Relaxed structures from a DFT study of an O vacancy near the interface of amorphous Al2O3 on amorphous InGa3Zn2O8

They can include metastable forms and reference structures, such as a clean host or a free molecule. Learned potentials proposed many of the starting structures, and made any amorphous part.

A reaction's end (Al52Ga30H2In10O157Zn20), relaxed in r2SCAN:
271
Lattice="11 0 0 0 11 0 0 0 25.3497" pbc="T T T"
Ga 8.366 3.898 0.233
O 7.867 9.367 0.236
O 0.278 9.893 0.285
In 2.508 3.887 0.444
Zn 7.569 0.321 0.717
Zn 3.6 0.662 0.674
O 5.617 7.187 0.766
Ga 9.585 9.072 0.939
Ga 5.536 5.213 0.96
Ga 3.422 7.329 1.001
O 5.782 3.168 1.209
O 8.953 5.449 1.179
O 3.68 5.459 1.152
O 1.505 7.714 1.197
In 10.986 6.171 1.264
O 8.985 2.809 1.608
O 2.992 2.271 1.678
Zn 10.926 2.848 1.698
O 3.292 10.083 1.716
O 0.368 0.968 1.762
Zn 1.44 9.694 1.904
O 6.278 0.329 2.183
O 8.994 10.537 2.152
O 0.799 4.434 2.33
O 9.875 7.784 2.344
Ga 6.046 2.074 2.625
O 6.007 5.471 2.795
Zn 8.315 6.396 2.79
O 3.915 7.802 2.777
O 7.259 7.98 3.101
Ga 10.311 0.354 3.165
Zn 8.687 3.682 3.263
Ga 5.619 7.258 3.28
Ga 3.848 9.828 3.439
Ga 2.83 1.981 3.458
In 7.297 9.993 3.476
O 0.396 9.812 3.619
O 7.312 2.43 3.917
O 4.655 2.504 3.877
Zn 4.785 4.547 3.92
O 0.949 6.678 3.876
Ga 10.729 8.051 3.979
O 2.871 0.31 4.125
Ga 1.276 4.768 4.09
O 10.037 1.814 4.301
O 8.718 5.224 4.323
Zn 2.797 7.1 4.327
O 5.42 9.743 4.388
O 1.772 2.908 4.594
O 3.111 5.177 4.679
O 2.953 8.882 5.038
O 8.647 10.648 4.964
O 5.167 7.178 5.121
Ga 8.323 1.506 5.196
Zn 1.622 10.338 5.16
Ga 5.447 2.412 5.596
O 5.898 4.207 5.635
O 10.081 7.986 5.669
O 0.53 4.645 5.837
Zn 10.718 2.852 5.902
Ga 4.634 8.807 5.94
O 6.656 1.133 6.089
In 7.816 4.945 6.233
Zn 4.816 5.838 6.399
O 8.766 2.825 6.507
In 2.442 3.812 6.556
Zn 10.763 6.277 6.61
In 9.17 9.56 6.73
O 0.602 10.263 6.739
O 4.022 2.352 6.78
O 4.57 10.42 6.965
O 7.134 9.15 7.276
Ga 6.347 10.793 7.331
O 1.388 6.989 7.441
O 0.972 2.4 7.487
O 9.216 5.677 7.499
O 6.34 5.973 7.625
O 3.669 5.042 7.734
O 4.278 8.006 7.731
Ga 0.883 8.672 7.752
Zn 1.497 0.528 7.897
O 8.91 0.241 8.105
Ga 4.424 1.825 8.495
In 8.058 2.187 8.495
O 10.163 8.794 8.492
Ga 3.911 9.744 8.611
O 6.133 1.095 8.691
Zn 2.931 6.675 8.677
In 6.204 7.773 8.792
Ga 5.47 4.783 8.921
O 2.111 9.379 8.898
O 3.167 0.608 9.007
O 7.155 3.966 9.08
Ga 0.404 2.676 9.269
Zn 8.823 5.117 9.289
O 9.68 3.171 9.558
O 4.521 3.244 9.655
O 5.417 9.615 9.739
O 0.319 0.778 9.761
O 1.636 3.93 9.827
Ga 9.6 10.926 9.832
O 4.895 6.264 9.917
Ga 9.54 7.857 9.944
O 7.83 7.194 9.955
O 10.22 6.213 10.305
Zn 1.873 10.63 10.5
Zn 6.303 0.215 10.553
O 8.203 1.003 10.572
O 2.319 6.918 10.675
Ga 3.111 3.333 10.816
O 9.701 9.445 10.998
In 0.855 5.399 11.216
O 2.464 1.741 11.506
Ga 4.174 6.5 11.642
In 9.14 2.62 11.676
Zn 7.627 6.303 11.734
Ga 2.053 8.552 11.821
O 5.333 1.134 11.998
O 3.459 4.704 12.018
O 0.01 3.513 12.063
O 8.182 4.499 12.119
O 5.887 7.008 12.349
H 4.392 9.561 12.333
Zn 3.632 0.414 12.507
Ga 1.02 1.563 12.721
H 4.947 9.894 12.742
O 10.26 1.038 12.795
Ga 9.766 9.083 12.86
O 3.335 7.636 12.95
O 8.409 7.816 12.958
O 0.51 8.308 12.977
O 0.704 5.635 13.304
Ga 6.195 1.916 13.385
O 1.994 0.059 13.455
Ga 6.676 8.254 13.518
O 8.032 2.148 13.609
O 5.988 3.721 13.664
Zn 4.122 4.208 13.724
Al 0.161 4.061 13.846
Al 7.828 4.136 13.817
O 6.593 10.073 13.77
O 1.353 2.755 14.03
Al 0.703 7.079 14.257
O 9.681 10.03 14.441
Ga 9.442 0.949 14.572
O 9.53 4.057 14.577
O 7.48 5.647 14.775
Al 3.701 7.562 14.757
O 4.185 5.767 14.967
O 5.507 1.394 15.083
O 5.754 7.658 15.083
O 3.394 9.342 15.111
Al 2.034 10.504 15.118
O 2.082 6.867 15.287
O 10.337 7.299 15.324
Al 6.48 10.882 15.308
O 3.308 3.476 15.481
Al 5.857 5.838 15.61
Al 8.771 6.525 15.712
Al 1.507 2.533 15.802
O 0.838 4.315 15.836
Al 2.533 5.175 15.834
O 8.067 0.416 15.904
O 10.547 1.928 15.873
Al 9.971 9.015 15.944
O 2.335 0.978 16.028
O 0.703 9.695 16.018
Al 4.806 2.739 16.141
O 8.282 8.244 16.091
Al 9.841 3.596 16.366
O 5.831 4.172 16.461
O 5.765 9.843 16.513
Al 6.611 8.249 16.734
Al 4.103 9.379 16.748
O 8.137 2.91 16.948
O 9.03 5.216 16.916
O 4.126 7.675 17.051
O 6.725 6.406 17.166
Al 7.355 4.466 17.347
Al 8.04 1.248 17.471
O 4.393 1.983 17.644
O 2.643 5.328 17.587
O 2.957 10.231 17.656
O 1.628 2.6 17.752
Al 1.204 9.657 17.753
Al 2.768 1.059 17.902
Al 2.935 6.998 18.146
O 10.265 9.152 18.09
O 10.403 3.503 18.179
O 1.477 7.99 18.221
O 6.616 0.65 18.328
Al 1.278 4.365 18.341
O 9.44 0.85 18.479
Al 0.006 1.835 18.52
O 6.925 8.575 18.461
O 0.979 0.245 18.569
O 0.206 5.761 18.582
Al 9.544 5.091 18.941
Al 7.328 6.87 18.924
Al 10.836 7.47 18.944
O 7.589 4.817 19.073
O 9.077 6.901 19.076
Al 5.222 1.598 19.201
Al 9.537 10.277 19.337
Al 6.462 10.099 19.379
O 3.485 0.98 19.659
O 4.812 9.383 19.66
O 3.53 6.819 19.78
O 6.049 2.946 20.128
O 1.968 4.265 20.067
O 6.04 6.471 20.086
O 0.558 1.926 20.237
O 8.044 10.102 20.228
Al 1.072 0.176 20.467
Al 6.232 4.733 20.525
O 5.796 0.498 20.62
Al 4.986 7.858 20.639
O 2.199 9.772 20.593
O 9.867 4.726 20.665
O 0.275 7.527 20.667
Al 3.873 10.518 20.669
Al 3.02 5.515 20.827
O 10.527 10.344 20.764
Al 1.387 3.05 21.247
O 4.45 4.627 21.399
Al 6.651 1.85 21.48
Al 0.117 5.858 21.526
Al 1.817 8.171 21.531
O 6.329 8.597 21.63
O 1.87 6.261 21.931
O 3.674 8.195 21.895
Al 7.694 9.579 21.892
O 8.335 2.357 21.978
O 7.271 4.897 22.033
Al 8.965 4.233 22.148
O 1.092 0.427 22.267
O 2.768 2.467 22.257
O 0.476 3.984 22.397
O 4.003 10.943 22.482
Al 10.713 10.19 22.586
Al 4.21 3.415 22.674
O 9.185 9.064 22.717
O 5.705 2.481 22.848
O 9.852 6.053 22.758
O 7.188 0.101 22.857
Al 2.566 0.836 23.044
O 0.904 8.845 23.038
Al 8.52 1.356 23.461
Al 6.654 5.769 23.458
O 5.077 6.386 23.471
Al 4.286 7.908 23.494
Al 5.461 10.796 23.529
Al 9.316 7.484 23.557
O 10.027 0.478 23.877
O 9.319 3.788 23.95
Al 0.087 3.966 24.08
O 7.651 7.115 24.06
O 5.45 9.141 24.166
O 4.098 3.489 24.437
O 2.951 8.012 24.642
O 2.153 0.551 24.697
Al 5.756 2.594 24.773
O 6.695 4.577 24.839
Al 1.123 8.389 24.784
O 5.171 0.864 24.899
O 7.585 1.915 24.871
O 0.968 5.164 25.009
O 10.338 7.699 24.997
O 0.555 2.592 25.09
Al 6.646 8.195 25.09
Al 0.445 0.746 25.235

A reaction's end (Al52Ga30H2In10O157Zn20), relaxed in r2SCAN:
271
Lattice="11 0 0 0 11 0 0 0 25.3497" pbc="T T T"
Ga 8.366 3.898 0.231
O 7.881 9.368 0.232
O 0.282 9.896 0.287
In 2.508 3.895 0.446
Zn 7.595 0.322 0.711
Zn 3.592 0.681 0.673
O 5.637 7.194 0.775
Ga 5.543 5.216 0.946
Ga 9.595 9.071 0.941
Ga 3.419 7.335 0.996
O 3.688 5.468 1.145
O 5.787 3.168 1.203
O 8.961 5.453 1.162
In 10.99 6.176 1.245
O 1.509 7.72 1.191
O 8.977 2.809 1.611
O 2.987 2.283 1.685
Zn 10.925 2.851 1.712
O 3.291 10.107 1.72
O 0.368 0.97 1.775
Zn 1.442 9.709 1.908
O 9.016 10.541 2.146
O 6.306 0.33 2.171
O 0.8 4.45 2.324
O 9.898 7.784 2.346
Ga 6.062 2.07 2.611
O 6.038 5.473 2.773
Zn 8.332 6.391 2.781
O 3.936 7.821 2.755
O 7.292 7.99 3.082
Ga 10.315 0.357 3.191
Ga 5.647 7.27 3.223
Zn 8.693 3.665 3.275
Ga 3.868 9.855 3.433
Ga 2.844 1.992 3.467
In 7.335 10.002 3.472
O 0.415 9.819 3.637
O 7.307 2.416 3.94
O 4.675 2.509 3.863
Zn 4.824 4.55 3.905
O 1.002 6.71 3.868
Ga 10.755 8.051 3.978
O 2.876 0.324 4.141
Ga 1.3 4.808 4.073
O 10.048 1.86 4.29
O 8.753 5.222 4.31
Zn 2.855 7.116 4.317
O 5.455 9.771 4.354
O 1.777 2.939 4.583
O 3.149 5.189 4.657
O 8.733 10.664 4.932
O 3.013 8.893 5.033
O 5.215 7.193 5.079
Ga 8.361 1.512 5.218
Zn 1.656 10.298 5.175
Ga 5.535 2.414 5.556
O 5.952 4.225 5.609
O 10.114 7.986 5.672
O 0.573 4.713 5.829
Zn 10.73 2.936 5.873
Ga 4.718 8.833 5.909
O 6.719 1.127 6.119
In 7.859 4.974 6.223
Zn 4.863 5.854 6.359
O 8.796 2.861 6.512
In 2.487 3.837 6.511
O 4.082 2.395 6.718
Zn 10.816 6.323 6.656
In 9.233 9.563 6.719
O 0.685 10.238 6.797
O 4.665 10.438 6.936
O 7.199 9.128 7.203
Ga 6.44 10.789 7.405
O 0.976 2.479 7.453
O 9.24 5.72 7.507
O 6.364 5.977 7.613
O 1.391 7.04 7.567
O 3.709 5.058 7.696
O 4.333 8.021 7.685
Zn 1.505 0.634 7.809
Ga 0.959 8.734 7.933
O 8.874 0.241 8.075
Ga 4.471 1.879 8.43
In 8.077 2.225 8.504
O 10.199 8.899 8.589
Ga 3.992 9.76 8.564
O 6.163 1.157 8.698
Zn 3.004 6.689 8.67
In 6.263 7.782 8.731
O 3.182 0.664 8.844
Ga 5.459 4.805 8.91
O 7.145 3.997 9.102
O 2.263 9.336 9.061
Ga 0.394 2.706 9.244
Zn 8.806 5.16 9.294
O 9.684 3.223 9.558
O 4.502 3.263 9.637
O 5.588 9.678 9.581
O 0.335 0.808 9.681
O 1.632 3.933 9.84
Ga 9.642 10.902 9.79
O 4.819 6.3 9.876
O 7.829 7.173 9.96
Ga 9.523 7.885 9.993
O 10.218 6.247 10.329
Zn 2.129 10.877 10.429
O 8.256 1.015 10.541
Zn 6.34 0.252 10.564
Ga 3.103 3.312 10.817
O 2.268 6.879 10.756
O 9.625 9.462 11.048
In 0.797 5.345 11.244
H 3.609 10.13 11.217
H 1.228 9.594 11.26
O 2.446 1.706 11.483
Ga 4.149 6.49 11.638
In 9.151 2.603 11.684
Zn 7.614 6.294 11.763
Ga 1.893 8.334 11.937
O 5.37 1.142 12.005
O 3.473 4.681 12.02
O 10.989 3.517 12.082
O 8.186 4.494 12.133
O 5.847 6.976 12.339
Zn 3.746 0.204 12.447
O 10.286 1.021 12.818
Ga 1.067 1.471 12.761
Ga 9.697 9.07 12.898
O 3.341 7.697 12.953
O 8.328 7.825 12.971
O 0.404 8.22 13.106
Ga 6.198 1.908 13.407
O 0.71 5.599 13.352
O 2.039 10.974 13.431
Ga 6.58 8.275 13.491
O 8.04 2.125 13.607
O 5.999 3.715 13.693
Zn 4.128 4.18 13.726
O 6.458 10.076 13.748
Al 7.836 4.129 13.83
Al 0.157 4.017 13.866
O 1.352 2.708 14.036
Al 0.627 6.998 14.374
O 9.649 10.019 14.469
Ga 9.429 0.939 14.581
O 9.525 4.017 14.595
O 7.477 5.634 14.791
Al 3.686 7.554 14.77
O 4.169 5.752 14.958
O 5.497 1.397 15.099
O 5.722 7.644 15.083
O 3.377 9.315 15.146
Al 2.026 10.476 15.114
O 2.074 6.848 15.315
Al 6.436 10.865 15.3
O 10.288 7.259 15.447
O 3.304 3.457 15.484
Al 5.846 5.822 15.602
Al 1.502 2.509 15.811
O 0.839 4.29 15.834
Al 2.536 5.148 15.839
Al 8.692 6.533 15.807
O 8.028 0.399 15.895
O 10.536 1.904 15.893
O 2.322 0.95 16.027
Al 9.941 9.01 15.985
O 0.687 9.68 16.021
O 8.239 8.275 16.107
Al 4.796 2.727 16.155
Al 9.816 3.566 16.379
O 5.806 4.172 16.484
O 5.737 9.839 16.526
Al 6.572 8.249 16.745
Al 4.084 9.363 16.777
O 9.008 5.176 16.943
O 8.111 2.88 16.958
O 6.751 6.404 17.148
O 4.138 7.657 17.082
Al 7.335 4.431 17.365
Al 8.012 1.216 17.468
O 2.638 5.305 17.592
O 4.376 1.968 17.655
O 2.939 10.217 17.679
O 1.619 2.58 17.754
Al 1.19 9.643 17.753
Al 2.754 1.042 17.909
O 10.248 9.139 18.089
O 10.391 3.482 18.184
Al 2.923 6.977 18.151
O 1.466 7.974 18.215
O 6.595 0.631 18.34
Al 1.27 4.345 18.345
O 9.42 0.829 18.474
Al 10.988 1.814 18.518
O 6.899 8.558 18.474
O 0.959 0.229 18.572
O 0.197 5.741 18.581
Al 9.533 5.074 18.936
Al 7.316 6.858 18.93
Al 10.828 7.45 18.939
O 7.566 4.805 19.084
O 9.067 6.887 19.061
Al 5.204 1.582 19.211
Al 9.524 10.264 19.342
Al 6.445 10.084 19.393
O 3.465 0.968 19.671
O 4.793 9.374 19.663
O 3.511 6.808 19.787
O 6.033 2.932 20.133
O 1.96 4.251 20.07
O 6.022 6.459 20.085
O 0.545 1.914 20.234
O 8.033 10.09 20.231
Al 1.062 0.166 20.467
Al 6.217 4.721 20.529
O 5.78 0.484 20.63
Al 4.972 7.847 20.636
O 2.183 9.758 20.596
O 9.853 4.72 20.663
O 0.264 7.514 20.663
Al 3.856 10.503 20.678
Al 3.007 5.503 20.834
O 10.516 10.337 20.767
Al 1.377 3.035 21.248
O 4.441 4.621 21.406
Al 6.643 1.836 21.483
Al 0.106 5.847 21.524
Al 1.806 8.16 21.531
O 6.32 8.588 21.624
O 1.858 6.253 21.935
O 3.665 8.188 21.895
Al 7.685 9.57 21.896
O 8.327 2.352 21.973
O 7.263 4.893 22.032
Al 8.955 4.223 22.146
O 1.084 0.424 22.266
O 2.76 2.462 22.261
O 0.464 3.972 22.393
O 3.991 10.933 22.491
Al 10.706 10.188 22.589
Al 4.202 3.407 22.678
O 9.178 9.061 22.718
O 5.698 2.474 22.849
O 9.848 6.047 22.761
O 7.182 0.1 22.854
Al 2.557 0.831 23.047
O 0.897 8.841 23.037
Al 8.519 1.356 23.458
Al 6.653 5.772 23.455
O 5.076 6.388 23.482
Al 4.29 7.913 23.492
Al 5.455 10.8 23.532
Al 9.318 7.482 23.557
O 10.022 0.476 23.879
O 9.314 3.779 23.946
Al 0.082 3.961 24.078
O 7.652 7.117 24.056
O 5.458 9.142 24.164
O 4.096 3.49 24.44
O 2.956 8.026 24.64
O 2.144 0.558 24.701
Al 5.756 2.591 24.772
O 6.698 4.578 24.833
Al 1.128 8.397 24.783
O 5.162 0.867 24.899
O 7.584 1.913 24.867
O 0.973 5.162 24.996
O 10.342 7.701 24.994
O 0.543 2.594 25.1
Al 6.656 8.2 25.089
Al 0.439 0.751 25.245

A reaction's end (Al52Ga30H2In10O157Zn20), relaxed in r2SCAN:
271
Lattice="11 0 0 0 11 0 0 0 25.3497" pbc="T T T"
Ga 8.369 3.895 0.227
O 7.875 9.369 0.243
O 0.293 9.905 0.292
In 2.515 3.898 0.427
Zn 7.569 0.322 0.699
Zn 3.606 0.688 0.678
O 5.644 7.19 0.78
Ga 5.548 5.22 0.949
Ga 9.596 9.084 0.938
Ga 3.425 7.332 1.001
O 5.786 3.174 1.203
O 3.691 5.466 1.151
O 8.951 5.456 1.16
In 10.981 6.184 1.244
O 1.512 7.724 1.2
O 8.981 2.815 1.615
O 2.987 2.296 1.684
Zn 10.927 2.873 1.694
O 3.294 10.127 1.743
O 0.375 0.991 1.765
Zn 1.451 9.704 1.909
O 9.007 10.549 2.149
O 6.283 0.332 2.166
O 0.782 4.468 2.333
O 9.884 7.791 2.345
Ga 6.043 2.073 2.612
O 6.023 5.476 2.786
Zn 8.322 6.394 2.778
O 3.936 7.829 2.761
O 7.279 7.987 3.117
Ga 10.318 0.375 3.163
Zn 8.67 3.668 3.274
Ga 5.635 7.268 3.251
Ga 2.818 2.003 3.462
Ga 3.864 9.877 3.458
In 7.308 10.005 3.457
O 0.401 9.831 3.631
O 7.29 2.41 3.938
O 4.654 2.514 3.863
Zn 4.792 4.551 3.894
O 0.99 6.729 3.883
Ga 10.741 8.066 3.971
Ga 1.285 4.824 4.077
O 2.861 0.343 4.156
O 10.031 1.83 4.304
O 8.727 5.223 4.312
Zn 2.844 7.133 4.314
O 5.441 9.8 4.395
O 1.758 2.953 4.584
O 3.133 5.202 4.669
O 2.994 8.908 5.039
O 8.65 10.651 4.959
O 5.18 7.214 5.105
Ga 8.335 1.507 5.22
Zn 1.633 10.31 5.173
Ga 5.492 2.429 5.562
O 5.915 4.234 5.61
O 10.087 7.988 5.662
O 0.554 4.729 5.831
Zn 10.703 2.953 5.86
Ga 4.681 8.842 5.946
O 6.683 1.167 6.152
In 7.823 4.985 6.224
Zn 4.826 5.854 6.359
O 8.776 2.868 6.495
In 2.459 3.849 6.525
O 4.047 2.395 6.736
Zn 10.799 6.335 6.653
In 9.131 9.511 6.696
O 0.679 10.251 6.798
O 4.616 10.429 6.997
O 7.107 9.104 7.252
Ga 6.406 10.797 7.387
O 0.945 2.517 7.455
O 9.213 5.743 7.49
O 6.327 5.999 7.604
O 1.34 7.068 7.609
O 3.68 5.071 7.716
O 4.239 8.03 7.742
Zn 1.455 0.677 7.786
Ga 0.91 8.767 7.947
O 8.759 0.224 8.016
Ga 4.44 1.849 8.44
In 8.024 2.212 8.468
O 10.13 8.948 8.573
Ga 3.908 9.747 8.627
O 6.114 1.101 8.733
Zn 2.968 6.692 8.708
In 6.188 7.76 8.801
O 3.13 0.656 8.87
Ga 5.434 4.782 8.883
O 7.114 3.981 9.031
Ga 0.35 2.765 9.248
O 2.135 9.38 9.173
Zn 8.793 5.155 9.267
O 9.62 3.227 9.522
O 0.232 0.838 9.598
O 4.49 3.235 9.644
O 5.433 9.605 9.732
Ga 9.559 10.872 9.702
O 1.64 3.973 9.793
O 4.888 6.242 9.912
O 7.83 7.127 9.937
Ga 9.504 7.873 9.965
O 10.254 6.259 10.281
Zn 1.981 10.968 10.408
O 8.213 0.986 10.523
Zn 6.296 0.199 10.585
O 2.416 6.972 10.742
Ga 3.075 3.297 10.803
O 9.557 9.45 11.015
In 0.907 5.477 11.18
O 2.368 1.701 11.454
H 0.282 10.556 11.509
In 9.12 2.586 11.645
Ga 4.232 6.427 11.673
Zn 7.673 6.261 11.756
O 10.991 3.56 11.929
Ga 2.361 8.57 11.921
O 5.21 0.928 12.042
O 3.432 4.657 12.019
H 0.803 10.426 12.034
O 8.174 4.447 12.127
O 5.937 6.968 12.319
Zn 3.61 10.871 12.399
Ga 1.087 1.605 12.832
O 10.284 1.198 12.889
O 0.617 8.34 12.93
Ga 9.783 9.016 12.858
O 8.419 7.764 12.984
O 3.457 7.525 13.057
O 0.65 5.65 13.274
Ga 6.088 1.829 13.366
O 1.986 0.116 13.536
Ga 6.65 8.238 13.499
O 7.949 2.099 13.585
O 5.919 3.652 13.608
Al 0.036 4.068 13.646
Al 7.772 4.048 13.811
Zn 4.067 4.178 13.754
O 6.547 10.038 13.758
O 1.301 2.909 14.067
Al 0.746 7.092 14.222
O 9.699 10.023 14.4
Ga 9.431 0.958 14.589
O 9.528 4.023 14.559
O 7.468 5.582 14.759
Al 3.736 7.522 14.873
O 4.194 5.717 15.026
O 5.498 1.359 15.11
O 5.772 7.617 15.087
O 3.387 9.342 15.106
O 10.345 7.3 15.248
Al 2.029 10.509 15.171
O 2.078 6.816 15.295
Al 6.481 10.854 15.296
O 3.289 3.448 15.513
Al 5.87 5.793 15.623
Al 8.79 6.489 15.648
Al 1.467 2.543 15.848
O 8.077 0.379 15.9
O 10.558 1.919 15.888
Al 2.543 5.148 15.889
Al 9.97 8.998 15.905
O 0.687 9.682 16.037
O 2.311 0.992 16.056
O 0.851 4.298 16.13
O 8.3 8.204 16.074
Al 4.797 2.705 16.157
Al 9.878 3.597 16.379
O 5.85 4.122 16.457
O 5.777 9.813 16.508
Al 6.632 8.22 16.721
Al 4.106 9.397 16.746
O 8.156 2.884 16.927
O 9.034 5.207 16.886
O 4.084 7.676 16.993
O 6.711 6.38 17.17
Al 7.376 4.433 17.338
Al 8.048 1.229 17.468
O 2.7 5.33 17.63
O 4.381 1.962 17.664
O 2.94 10.224 17.65
O 1.614 2.554 17.819
Al 1.181 9.64 17.778
Al 2.751 1.052 17.932
O 10.267 9.128 18.121
O 10.363 3.48 18.22
Al 1.248 4.365 18.242
Al 2.941 7.002 18.155
O 1.478 7.977 18.236
O 6.617 0.634 18.321
O 6.929 8.554 18.448
O 9.436 0.83 18.492
O 0.965 0.219 18.606
Al 10.998 1.827 18.567
O 0.192 5.755 18.576
Al 7.33 6.848 18.917
Al 9.547 5.07 18.963
Al 10.827 7.453 18.958
O 7.594 4.79 19.066
O 9.07 6.878 19.095
Al 5.221 1.576 19.209
Al 6.469 10.083 19.368
Al 9.542 10.26 19.353
O 3.487 0.952 19.678
O 4.821 9.368 19.657
O 3.548 6.832 19.784
O 1.949 4.271 20.039
O 6.049 2.93 20.129
O 6.049 6.457 20.086
O 8.042 10.074 20.23
O 0.543 1.903 20.281
Al 1.068 0.158 20.492
Al 6.232 4.717 20.517
O 5.81 0.48 20.621
Al 4.994 7.843 20.644
O 2.195 9.752 20.601
O 9.866 4.716 20.687
O 0.272 7.509 20.68
Al 3.871 10.487 20.68
Al 3.016 5.502 20.794
O 10.518 10.335 20.79
Al 1.397 3.062 21.226
O 4.45 4.623 21.386
Al 6.654 1.836 21.479
Al 0.133 5.838 21.537
Al 1.82 8.154 21.536
O 6.33 8.577 21.647
O 1.893 6.258 21.924
O 3.683 8.206 21.899
Al 7.694 9.566 21.896
O 8.335 2.35 21.976
O 7.269 4.891 22.031
Al 8.954 4.218 22.149
O 2.771 2.46 22.244
O 1.1 0.395 22.292
O 0.51 3.995 22.398
O 4.01 10.938 22.49
Al 10.714 10.177 22.603
Al 4.21 3.411 22.66
O 9.183 9.059 22.732
O 5.706 2.477 22.843
O 9.877 6.042 22.783
O 7.194 0.097 22.861
Al 2.574 0.837 23.046
O 0.903 8.825 23.047
Al 8.528 1.355 23.461
Al 6.657 5.772 23.452
O 5.08 6.39 23.489
Al 4.297 7.916 23.495
Al 5.466 10.798 23.534
Al 9.328 7.478 23.561
O 10.03 0.479 23.89
O 9.326 3.775 23.944
Al 0.092 3.983 24.07
O 7.66 7.111 24.06
O 5.46 9.144 24.176
O 4.101 3.494 24.426
O 2.965 8.026 24.65
O 2.164 0.575 24.706
Al 5.762 2.601 24.762
O 6.7 4.574 24.829
Al 1.135 8.396 24.789
O 5.178 0.872 24.901
O 7.591 1.921 24.867
O 0.977 5.178 25.003
O 10.342 7.711 25.006
O 0.558 2.611 25.092
Al 6.66 8.194 25.088
Al 0.453 0.762 25.235
